Relaxed structures from a DFT study of Ti on Ir's site at the 1/2⟨110⟩ edge dislocation in Ir (Fm-3m)

They can include metastable forms and reference structures, such as a clean host or a free molecule. Learned potentials proposed many of the starting structures, and made any amorphous part.

The defect in the dipole's cell (Ir743Ti), relaxed in PBEsol with the first 504 atoms held:
744
Lattice="42.242 0 0 0.0701 26.5451 2.3458 0 0 9.383" pbc="T T T"
Ir 19.674 1.133 0.743
Ir 2.668 1.22 0.73
Ir 16.853 1.278 0.72
Ir 5.489 1.352 0.706
Ir 8.315 1.439 0.677
Ir 11.181 1.449 0.669
Ir 14.026 1.4 0.69
Ir 28.224 7.383 0.734
Ir 30.926 7.353 0.733
Ir 33.63 7.372 0.733
Ir 36.332 7.435 0.734
Ir 25.526 7.457 0.736
Ir 39.026 7.532 0.736
Ir 22.84 7.565 0.741
Ir 41.702 7.654 0.747
Ir 33.708 0.748 0.805
Ir 36.507 0.834 0.788
Ir 39.303 0.955 0.769
Ir 42.103 1.085 0.75
Ir 20.177 7.7 0.76
Ir 2.107 7.796 0.775
Ir 17.555 7.863 0.803
Ir 4.707 7.96 0.83
Ir 7.276 8.044 0.896
Ir 9.841 8.022 0.949
Ir 12.414 8.031 0.931
Ir 14.977 8.009 0.867
Ir 6.8 3.602 1.431
Ir 9.733 3.622 1.377
Ir 12.665 3.618 1.392
Ir 26.747 3.003 1.547
Ir 23.969 3.109 1.533
Ir 37.836 3.08 1.538
Ir 21.181 3.238 1.515
Ir 40.616 3.198 1.523
Ir 1.162 3.329 1.503
Ir 18.383 3.382 1.49
Ir 3.962 3.468 1.474
Ir 15.565 3.534 1.456
Ir 34.949 9.616 1.505
Ir 37.622 9.698 1.511
Ir 40.283 9.813 1.522
Ir 0.686 9.95 1.541
Ir 40.096 16.521 1.542
Ir 29.52 2.937 1.554
Ir 32.292 2.931 1.555
Ir 35.063 2.984 1.55
Ir 18.97 10.005 1.554
Ir 3.313 10.1 1.57
Ir 5.931 10.223 1.606
Ir 13.737 10.248 1.623
Ir 16.351 10.158 1.589
Ir 8.541 10.271 1.633
Ir 11.137 10.272 1.638
Ir 0.492 16.664 1.564
Ir 3.149 16.787 1.577
Ir 5.818 16.881 1.584
Ir 8.494 16.936 1.588
Ir 11.169 16.945 1.59
Ir 13.844 16.908 1.586
Ir 8.284 5.759 2.011
Ir 11.192 5.761 1.983
Ir 14.15 5.728 2.069
Ir 17.116 5.632 2.23
Ir 5.264 5.703 2.182
Ir 30.916 5.138 2.314
Ir 25.435 5.249 2.306
Ir 28.178 5.171 2.312
Ir 33.652 5.159 2.313
Ir 36.393 5.227 2.308
Ir 39.138 5.327 2.3
Ir 22.684 5.359 2.296
Ir 41.892 5.447 2.288
Ir 19.923 5.49 2.277
Ir 2.424 5.579 2.26
Ir 36.253 11.873 2.282
Ir 38.904 11.98 2.296
Ir 41.544 12.115 2.315
Ir 1.937 12.261 2.339
Ir 38.68 18.671 2.3
Ir 41.312 18.822 2.337
Ir 40.864 25.39 2.347
Ir 1.424 25.523 2.329
Ir 4.221 25.648 2.309
Ir 18.241 25.573 2.321
Ir 7.017 25.749 2.291
Ir 15.44 25.696 2.301
Ir 9.823 25.798 2.282
Ir 12.638 25.779 2.285
Ir 17.726 12.317 2.352
Ir 4.569 12.395 2.368
Ir 15.094 12.433 2.383
Ir 7.204 12.476 2.398
Ir 9.835 12.503 2.415
Ir 12.462 12.49 2.409
Ir 1.739 18.95 2.353
Ir 4.428 19.056 2.357
Ir 7.128 19.131 2.358
Ir 15.235 19.091 2.356
Ir 9.832 19.166 2.358
Ir 12.534 19.152 2.358
Ir 38.052 25.254 2.368
Ir 6.901 1.404 3.036
Ir 12.611 1.437 3.022
Ir 9.741 1.451 3.015
Ir 35.109 0.785 3.143
Ir 37.904 0.892 3.124
Ir 40.702 1.019 3.105
Ir 21.08 1.062 3.099
Ir 1.263 1.153 3.086
Ir 18.266 1.205 3.077
Ir 4.078 1.289 3.065
Ir 15.44 1.345 3.052
Ir 26.874 7.415 3.08
Ir 29.575 7.362 3.079
Ir 32.278 7.357 3.079
Ir 34.981 7.399 3.079
Ir 24.181 7.507 3.083
Ir 37.68 7.48 3.08
Ir 21.505 7.63 3.094
Ir 40.367 7.59 3.086
Ir 0.788 7.722 3.104
Ir 18.86 7.777 3.123
Ir 3.413 7.877 3.145
Ir 37.529 14.145 3.074
Ir 40.161 14.284 3.102
Ir 0.554 14.429 3.126
Ir 3.196 14.561 3.144
Ir 16.465 14.604 3.149
Ir 0.226 21.094 3.146
Ir 2.979 21.211 3.135
Ir 5.723 21.307 3.128
Ir 13.938 21.339 3.125
Ir 8.463 21.368 3.123
Ir 11.2 21.38 3.123
Ir 16.264 7.949 3.179
Ir 5.994 8.019 3.209
Ir 13.695 8.034 3.247
Ir 5.849 14.661 3.157
Ir 8.505 14.715 3.168
Ir 11.159 14.723 3.171
Ir 13.813 14.687 3.163
Ir 39.701 20.963 3.17
Ir 8.557 8.041 3.273
Ir 11.129 8.018 3.297
Ir 8.262 3.624 3.741
Ir 11.193 3.619 3.722
Ir 19.783 3.308 3.849
Ir 2.56 3.398 3.836
Ir 5.374 3.54 3.803
Ir 16.979 3.456 3.82
Ir 14.134 3.597 3.773
Ir 33.611 9.59 3.849
Ir 30.906 2.926 3.9
Ir 28.134 2.964 3.897
Ir 33.677 2.951 3.899
Ir 36.449 3.028 3.89
Ir 25.36 3.052 3.886
Ir 39.225 3.137 3.877
Ir 22.576 3.172 3.871
Ir 42.009 3.262 3.859
Ir 36.286 9.652 3.853
Ir 38.954 9.752 3.861
Ir 20.285 9.927 3.886
Ir 41.608 9.879 3.876
Ir 2.001 10.024 3.9
Ir 17.659 10.085 3.916
Ir 4.623 10.17 3.934
Ir 38.783 16.446 3.872
Ir 41.413 16.594 3.9
Ir 1.818 16.728 3.917
Ir 4.482 16.838 3.927
Ir 7.156 16.914 3.933
Ir 9.832 16.946 3.935
Ir 12.507 16.933 3.934
Ir 15.18 16.873 3.929
Ir 40.962 23.214 3.93
Ir 1.507 23.342 3.911
Ir 4.286 23.459 3.897
Ir 7.058 23.548 3.886
Ir 15.374 23.501 3.892
Ir 9.83 23.593 3.882
Ir 12.601 23.575 3.884
Ir 15.043 10.213 3.953
Ir 7.238 10.257 3.968
Ir 9.84 10.274 3.984
Ir 12.435 10.265 3.979
Ir 38.165 23.075 3.957
Ir 9.744 5.763 4.33
Ir 6.777 5.737 4.43
Ir 12.648 5.752 4.35
Ir 15.676 5.691 4.517
Ir 24.061 5.301 4.647
Ir 37.765 5.274 4.65
Ir 21.305 5.423 4.634
Ir 40.514 5.385 4.641
Ir 1.031 5.513 4.623
Ir 3.833 5.646 4.58
Ir 18.526 5.561 4.604
Ir 37.58 11.921 4.634
Ir 5.619 25.703 4.646
Ir 14.04 25.745 4.637
Ir 8.418 25.781 4.63
Ir 11.232 25.798 4.628
Ir 29.547 5.148 4.66
Ir 32.284 5.142 4.66
Ir 26.807 5.205 4.655
Ir 35.022 5.188 4.657
Ir 40.225 12.045 4.651
Ir 0.62 12.187 4.672
Ir 3.253 12.332 4.699
Ir 5.886 12.443 4.729
Ir 16.41 12.382 4.713
Ir 13.778 12.468 4.744
Ir 39.99 18.75 4.668
Ir 0.401 18.888 4.692
Ir 3.081 19.006 4.701
Ir 5.777 19.098 4.703
Ir 13.885 19.127 4.703
Ir 8.48 19.154 4.704
Ir 11.183 19.165 4.704
Ir 36.641 25.188 4.726
Ir 39.46 25.323 4.703
Ir 42.266 25.457 4.684
Ir 2.823 25.587 4.665
Ir 16.84 25.638 4.656
Ir 8.52 12.495 4.755
Ir 11.148 12.501 4.761
Ir 19.675 1.132 5.434
Ir 42.103 1.085 5.442
Ir 2.668 1.22 5.422
Ir 16.853 1.279 5.411
Ir 5.489 1.353 5.398
Ir 8.315 1.439 5.369
Ir 11.181 1.449 5.36
Ir 14.027 1.4 5.381
Ir 28.224 7.383 5.425
Ir 30.926 7.353 5.424
Ir 33.63 7.372 5.425
Ir 36.332 7.435 5.425
Ir 25.526 7.457 5.427
Ir 39.026 7.532 5.428
Ir 22.84 7.565 5.433
Ir 41.702 7.653 5.439
Ir 38.845 14.211 5.434
Ir 33.708 0.748 5.496
Ir 36.507 0.834 5.479
Ir 39.303 0.955 5.46
Ir 20.177 7.7 5.451
Ir 2.107 7.796 5.467
Ir 17.555 7.863 5.494
Ir 4.706 7.96 5.521
Ir 41.478 14.357 5.46
Ir 1.874 14.498 5.481
Ir 4.521 14.617 5.497
Ir 7.177 14.694 5.509
Ir 9.832 14.725 5.517
Ir 12.485 14.711 5.514
Ir 15.139 14.652 5.502
Ir 38.296 20.897 5.538
Ir 41.089 21.03 5.501
Ir 1.604 21.155 5.486
Ir 4.352 21.263 5.477
Ir 7.094 21.343 5.471
Ir 15.309 21.3 5.474
Ir 9.832 21.38 5.468
Ir 12.568 21.366 5.469
Ir 7.276 8.044 5.588
Ir 9.841 8.022 5.641
Ir 12.414 8.031 5.622
Ir 14.977 8.009 5.559
Ir 15.564 3.534 6.148
Ir 6.8 3.602 6.122
Ir 9.733 3.622 6.068
Ir 12.665 3.618 6.084
Ir 29.52 2.937 6.245
Ir 32.292 2.931 6.246
Ir 26.747 3.003 6.238
Ir 35.063 2.984 6.241
Ir 23.969 3.109 6.225
Ir 37.836 3.08 6.229
Ir 21.181 3.238 6.207
Ir 40.616 3.198 6.214
Ir 1.162 3.329 6.194
Ir 18.384 3.381 6.181
Ir 3.962 3.468 6.166
Ir 34.949 9.616 6.197
Ir 37.622 9.698 6.203
Ir 40.283 9.813 6.213
Ir 0.686 9.95 6.232
Ir 18.97 10.005 6.245
Ir 40.096 16.521 6.234
Ir 2.897 23.403 6.249
Ir 16.763 23.449 6.244
Ir 5.673 23.508 6.236
Ir 13.988 23.544 6.232
Ir 8.444 23.577 6.229
Ir 11.215 23.592 6.228
Ir 3.313 10.1 6.262
Ir 5.931 10.223 6.298
Ir 13.737 10.248 6.314
Ir 16.351 10.158 6.28
Ir 8.541 10.271 6.324
Ir 11.137 10.272 6.33
Ir 0.492 16.664 6.256
Ir 3.149 16.787 6.269
Ir 5.818 16.881 6.276
Ir 8.494 16.936 6.28
Ir 11.169 16.945 6.281
Ir 13.844 16.908 6.277
Ir 39.565 23.145 6.288
Ir 0.115 23.28 6.266
Ir 8.284 5.759 6.702
Ir 11.192 5.761 6.675
Ir 14.15 5.728 6.76
Ir 17.116 5.632 6.922
Ir 5.264 5.703 6.873
Ir 30.916 5.138 7.006
Ir 25.435 5.249 6.998
Ir 28.178 5.17 7.004
Ir 33.652 5.159 7.005
Ir 36.393 5.227 7
Ir 39.138 5.327 6.992
Ir 22.684 5.359 6.987
Ir 41.892 5.447 6.98
Ir 19.923 5.49 6.968
Ir 2.424 5.579 6.952
Ir 36.253 11.873 6.973
Ir 38.904 11.98 6.988
Ir 41.544 12.115 7.006
Ir 1.936 12.261 7.031
Ir 17.726 12.317 7.043
Ir 38.68 18.671 6.992
Ir 41.312 18.822 7.029
Ir 1.739 18.95 7.044
Ir 4.428 19.056 7.048
Ir 7.128 19.131 7.049
Ir 15.235 19.091 7.048
Ir 9.832 19.166 7.05
Ir 12.534 19.152 7.049
Ir 40.864 25.39 7.039
Ir 1.424 25.523 7.02
Ir 4.221 25.648 7.001
Ir 18.241 25.573 7.013
Ir 7.017 25.749 6.983
Ir 15.441 25.696 6.992
Ir 9.823 25.798 6.973
Ir 12.638 25.779 6.977
Ir 4.569 12.395 7.059
Ir 15.094 12.433 7.075
Ir 7.204 12.476 7.089
Ir 9.835 12.503 7.106
Ir 12.462 12.49 7.101
Ir 38.052 25.254 7.06
Ir 15.44 1.345 7.743
Ir 6.901 1.405 7.728
Ir 12.611 1.437 7.714
Ir 9.741 1.451 7.706
Ir 35.109 0.785 7.834
Ir 37.904 0.892 7.816
Ir 40.702 1.019 7.797
Ir 21.08 1.062 7.791
Ir 1.264 1.153 7.778
Ir 18.266 1.205 7.769
Ir 4.078 1.289 7.756
Ir 26.874 7.415 7.772
Ir 29.575 7.362 7.77
Ir 32.278 7.357 7.77
Ir 34.981 7.399 7.771
Ir 24.181 7.507 7.775
Ir 37.68 7.48 7.772
Ir 21.505 7.63 7.786
Ir 40.367 7.59 7.777
Ir 0.788 7.722 7.796
Ir 18.86 7.777 7.815
Ir 3.413 7.877 7.837
Ir 37.529 14.145 7.766
Ir 40.161 14.284 7.794
Ir 0.554 14.429 7.817
Ir 3.196 14.561 7.835
Ir 16.465 14.604 7.841
Ir 5.849 14.661 7.849
Ir 0.226 21.094 7.838
Ir 2.979 21.211 7.827
Ir 5.723 21.307 7.819
Ir 13.938 21.339 7.817
Ir 8.463 21.368 7.815
Ir 11.2 21.38 7.814
Ir 16.264 7.949 7.87
Ir 5.994 8.019 7.9
Ir 13.695 8.034 7.938
Ir 8.505 14.715 7.86
Ir 11.159 14.723 7.863
Ir 13.813 14.687 7.855
Ir 39.701 20.963 7.862
Ir 8.558 8.041 7.964
Ir 11.129 8.018 7.988
Ir 8.262 3.625 8.433
Ir 11.194 3.619 8.413
Ir 19.783 3.308 8.541
Ir 2.56 3.398 8.527
Ir 5.374 3.54 8.494
Ir 16.979 3.456 8.511
Ir 14.134 3.597 8.465
Ir 33.611 9.59 8.54
Ir 36.286 9.652 8.545
Ir 30.906 2.926 8.592
Ir 28.134 2.964 8.589
Ir 33.677 2.951 8.591
Ir 36.449 3.028 8.582
Ir 25.359 3.052 8.578
Ir 39.225 3.137 8.568
Ir 22.576 3.172 8.562
Ir 42.009 3.262 8.551
Ir 38.954 9.752 8.553
Ir 20.285 9.927 8.577
Ir 41.608 9.879 8.567
Ir 2.001 10.024 8.591
Ir 17.659 10.085 8.608
Ir 4.623 10.17 8.625
Ir 15.043 10.213 8.644
Ir 38.783 16.446 8.564
Ir 41.413 16.594 8.592
Ir 1.818 16.728 8.609
Ir 4.482 16.838 8.619
Ir 7.156 16.914 8.624
Ir 9.832 16.946 8.627
Ir 12.507 16.933 8.625
Ir 15.18 16.873 8.62
Ir 38.165 23.075 8.649
Ir 40.962 23.214 8.622
Ir 1.507 23.342 8.603
Ir 4.286 23.459 8.588
Ir 7.058 23.548 8.577
Ir 15.374 23.501 8.583
Ir 9.83 23.593 8.574
Ir 12.601 23.575 8.575
Ir 7.238 10.257 8.659
Ir 9.84 10.274 8.675
Ir 12.435 10.265 8.671
Ir 9.744 5.764 9.022
Ir 12.648 5.752 9.041
Ir 6.776 5.737 9.122
Ir 15.676 5.691 9.209
Ir 26.807 5.205 9.347
Ir 35.022 5.188 9.348
Ir 24.061 5.301 9.339
Ir 37.765 5.274 9.342
Ir 21.305 5.423 9.326
Ir 40.515 5.385 9.332
Ir 1.031 5.513 9.315
Ir 3.833 5.646 9.271
Ir 18.526 5.561 9.295
Ir 37.58 11.921 9.326
Ir 40.225 12.045 9.342
Ir 16.84 25.638 9.348
Ir 5.619 25.703 9.337
Ir 14.04 25.745 9.329
Ir 8.418 25.781 9.322
Ir 11.232 25.798 9.319
Ir 29.547 5.148 9.351
Ir 32.284 5.142 9.352
Ir 0.62 12.187 9.363
Ir 3.253 12.332 9.39
Ir 5.886 12.443 9.421
Ir 16.41 12.382 9.404
Ir 8.52 12.495 9.446
Ir 13.777 12.468 9.436
Ir 39.99 18.75 9.36
Ir 0.401 18.888 9.384
Ir 3.081 19.006 9.393
Ir 5.777 19.098 9.395
Ir 13.885 19.127 9.395
Ir 8.48 19.154 9.395
Ir 11.183 19.165 9.395
Ir 36.641 25.188 9.417
Ir 39.46 25.323 9.395
Ir 42.266 25.457 9.375
Ir 2.823 25.587 9.356
Ir 11.148 12.501 9.452
Ir 38.845 14.211 10.126
Ir 41.478 14.357 10.152
Ir 1.874 14.498 10.172
Ir 4.521 14.617 10.188
Ir 7.177 14.694 10.201
Ir 9.832 14.725 10.209
Ir 12.485 14.711 10.206
Ir 15.139 14.652 10.194
Ir 38.296 20.897 10.23
Ir 41.089 21.03 10.192
Ir 1.604 21.155 10.178
Ir 4.352 21.263 10.168
Ir 7.094 21.343 10.162
Ir 15.309 21.3 10.166
Ir 9.832 21.38 10.16
Ir 12.568 21.366 10.161
Ir 2.897 23.403 10.941
Ir 16.763 23.449 10.936
Ir 5.673 23.508 10.928
Ir 13.988 23.544 10.924
Ir 8.444 23.577 10.92
Ir 11.215 23.592 10.92
Ir 39.565 23.145 10.979
Ir 0.115 23.28 10.957
Ir 30.904 0.727 0.815
Ir 28.087 0.763 0.807
Ir 25.286 0.857 0.788
Ir 22.489 0.986 0.764
Ir 29.637 16.274 1.44
Ir 32.241 16.257 1.442
Ir 26.925 9.634 1.504
Ir 29.598 9.582 1.5
Ir 32.273 9.578 1.5
Ir 24.257 9.725 1.513
Ir 21.603 9.851 1.528
Ir 27.041 16.323 1.45
Ir 34.851 16.274 1.469
Ir 24.431 16.401 1.503
Ir 37.47 16.373 1.507
Ir 21.806 16.563 1.54
Ir 19.168 16.708 1.565
Ir 16.512 16.827 1.579
Ir 28.358 18.506 2.133
Ir 30.942 18.518 2.117
Ir 25.79 18.53 2.245
Ir 33.523 18.478 2.166
Ir 36.091 18.517 2.238
Ir 28.289 11.825 2.266
Ir 30.94 11.8 2.26
Ir 33.595 11.813 2.268
Ir 25.634 11.895 2.28
Ir 22.988 12.013 2.298
Ir 20.354 12.161 2.321
Ir 23.221 18.704 2.302
Ir 20.587 18.864 2.341
Ir 21.054 25.431 2.343
Ir 17.921 18.993 2.352
Ir 26.698 25.147 2.399
Ir 29.545 25.095 2.429
Ir 32.406 25.077 2.424
Ir 35.233 25.132 2.396
Ir 23.877 25.277 2.365
Ir 29.628 14.037 3.017
Ir 32.257 14.025 3.018
Ir 34.891 14.055 3.04
Ir 26.687 0.804 3.144
Ir 23.889 0.918 3.122
Ir 26.999 14.06 3.051
Ir 24.369 14.175 3.072
Ir 21.738 14.323 3.104
Ir 19.106 14.477 3.13
Ir 19.437 21.139 3.146
Ir 16.684 21.255 3.133
Ir 29.492 0.738 3.157
Ir 32.311 0.732 3.157
Ir 36.88 20.833 3.232
Ir 25.034 20.853 3.24
Ir 22.215 21 3.178
Ir 28.081 20.784 3.419
Ir 33.866 20.767 3.409
Ir 30.966 20.763 3.454
Ir 28.261 9.602 3.847
Ir 30.935 9.575 3.845
Ir 25.737 16.337 3.832
Ir 28.345 16.277 3.797
Ir 30.945 16.258 3.786
Ir 33.546 16.256 3.8
Ir 36.161 16.313 3.834
Ir 25.59 9.673 3.854
Ir 22.929 9.785 3.865
Ir 23.117 16.477 3.87
Ir 20.489 16.637 3.901
Ir 17.842 16.772 3.919
Ir 20.95 23.254 3.929
Ir 18.157 23.391 3.907
Ir 26.584 22.947 3.998
Ir 35.337 22.935 3.996
Ir 23.754 23.104 3.963
Ir 29.523 22.921 4.064
Ir 32.42 22.904 4.06
Ir 27.088 18.504 4.535
Ir 29.668 18.514 4.467
Ir 32.243 18.498 4.477
Ir 34.808 18.482 4.545
Ir 29.616 11.806 4.608
Ir 32.268 11.801 4.609
Ir 34.923 11.838 4.62
Ir 24.31 11.947 4.634
Ir 26.961 11.857 4.618
Ir 24.504 18.613 4.617
Ir 37.382 18.586 4.616
Ir 21.669 12.083 4.654
Ir 19.039 12.24 4.681
Ir 21.906 18.787 4.671
Ir 19.257 18.932 4.692
Ir 16.579 19.047 4.7
Ir 25.289 25.205 4.73
Ir 22.461 25.357 4.702
Ir 19.647 25.503 4.678
Ir 28.11 25.106 4.759
Ir 30.973 25.083 4.777
Ir 33.822 25.093 4.758
Ir 28.316 14.047 5.377
Ir 30.944 14.027 5.359
Ir 33.573 14.034 5.373
Ir 25.68 14.117 5.406
Ir 36.21 14.092 5.403
Ir 23.05 14.244 5.433
Ir 30.903 0.727 5.504
Ir 28.088 0.765 5.498
Ir 25.288 0.857 5.479
Ir 22.488 0.987 5.456
Ir 20.423 14.403 5.464
Ir 17.786 14.545 5.486
Ir 20.819 21.071 5.502
Ir 18.06 21.2 5.484
Ir 23.626 20.926 5.552
Ir 26.575 20.808 5.693
Ir 35.393 20.793 5.664
Ir 29.515 20.77 5.788
Ir 32.396 20.758 5.794
Ir 29.648 16.257 6.14
Ir 32.243 16.254 6.139
Ir 26.925 9.636 6.194
Ir 29.598 9.582 6.191
Ir 32.271 9.581 6.193
Ir 24.257 9.725 6.205
Ir 21.605 9.855 6.221
Ir 27.043 16.299 6.16
Ir 34.852 16.274 6.16
Ir 24.426 16.395 6.201
Ir 37.471 16.372 6.199
Ir 21.808 16.561 6.236
Ir 19.168 16.708 6.257
Ir 16.512 16.827 6.27
Ir 25.179 23.011 6.33
Ir 36.758 23.004 6.319
Ir 22.352 23.177 6.29
Ir 19.553 23.325 6.263
Ir 28.043 22.932 6.376
Ir 30.967 22.914 6.414
Ir 33.891 22.901 6.377
Ir 28.37 18.492 6.836
Ir 30.944 18.512 6.806
Ir 25.813 18.516 6.924
Ir 33.524 18.478 6.855
Ir 36.092 18.518 6.927
Ir 28.287 11.823 6.959
Ir 30.939 11.804 6.954
Ir 33.595 11.814 6.96
Ir 25.636 11.893 6.973
Ir 22.989 12.017 6.991
Ir 20.353 12.16 7.012
Ir 23.232 18.705 6.993
Ir 20.591 18.863 7.026
Ir 17.922 18.993 7.043
Ir 21.055 25.43 7.035
Ir 26.7 25.148 7.094
Ir 29.536 25.091 7.116
Ir 32.404 25.078 7.114
Ir 35.233 25.132 7.087
Ir 23.877 25.276 7.059
Ir 29.635 14.021 7.709
Ir 32.258 14.025 7.711
Ir 27.001 14.085 7.734
Ir 34.892 14.056 7.732
Ir 29.494 0.739 7.85
Ir 32.311 0.732 7.848
Ir 26.687 0.804 7.836
Ir 23.889 0.919 7.813
Ir 24.36 14.153 7.76
Ir 21.736 14.324 7.796
Ir 19.106 14.476 7.821
Ir 19.441 21.139 7.837
Ir 16.686 21.255 7.824
Ir 36.884 20.833 7.922
Ir 22.214 20.996 7.865
Ir 25.103 20.837 7.965
Ir 28.125 20.785 8.1
Ir 30.955 20.762 8.15
Ir 33.868 20.769 8.097
Ir 28.261 9.604 8.539
Ir 30.935 9.575 8.537
Ir 25.591 9.675 8.546
Ir 25.739 16.335 8.527
Ir 28.331 16.3 8.492
Ir 30.938 16.262 8.478
Ir 33.545 16.254 8.49
Ir 36.16 16.314 8.525
Ir 22.929 9.785 8.557
Ir 23.12 16.479 8.561
Ir 20.489 16.636 8.591
Ir 17.842 16.772 8.61
Ir 23.764 23.091 8.649
Ir 20.953 23.254 8.622
Ir 18.158 23.39 8.599
Ir 26.615 22.942 8.709
Ir 35.34 22.935 8.686
Ir 29.531 22.934 8.76
Ir 32.416 22.904 8.751
Ir 29.626 18.518 9.162
Ir 32.24 18.499 9.172
Ir 34.797 18.481 9.234
Ti 27.066 18.593 9.21
Ir 29.613 11.807 9.301
Ir 32.267 11.801 9.301
Ir 34.923 11.838 9.312
Ir 24.311 11.947 9.329
Ir 26.961 11.864 9.311
Ir 21.669 12.084 9.347
Ir 24.534 18.59 9.321
Ir 37.376 18.587 9.307
Ir 19.039 12.239 9.373
Ir 21.902 18.79 9.361
Ir 19.267 18.932 9.384
Ir 16.584 19.047 9.392
Ir 33.823 25.092 9.449
Ir 25.291 25.205 9.416
Ir 22.465 25.354 9.391
Ir 19.648 25.503 9.369
Ir 28.116 25.112 9.454
Ir 30.978 25.088 9.469
Ir 30.941 14.03 10.052
Ir 33.572 14.035 10.065
Ir 25.685 14.123 10.095
Ir 28.314 14.056 10.065
Ir 36.21 14.093 10.094
Ir 23.054 14.246 10.125
Ir 20.423 14.403 10.155
Ir 17.787 14.545 10.177
Ir 23.613 20.919 10.23
Ir 20.823 21.074 10.197
Ir 18.061 21.2 10.176
Ir 26.609 20.815 10.436
Ir 35.396 20.792 10.353
Ir 29.511 20.771 10.482
Ir 32.409 20.76 10.48
Ir 25.153 23.026 11.012
Ir 36.757 23.004 11.011
Ir 22.352 23.178 10.98
Ir 19.552 23.326 10.955
Ir 28.074 22.938 11.08
Ir 30.967 22.91 11.106
Ir 33.894 22.901 11.067
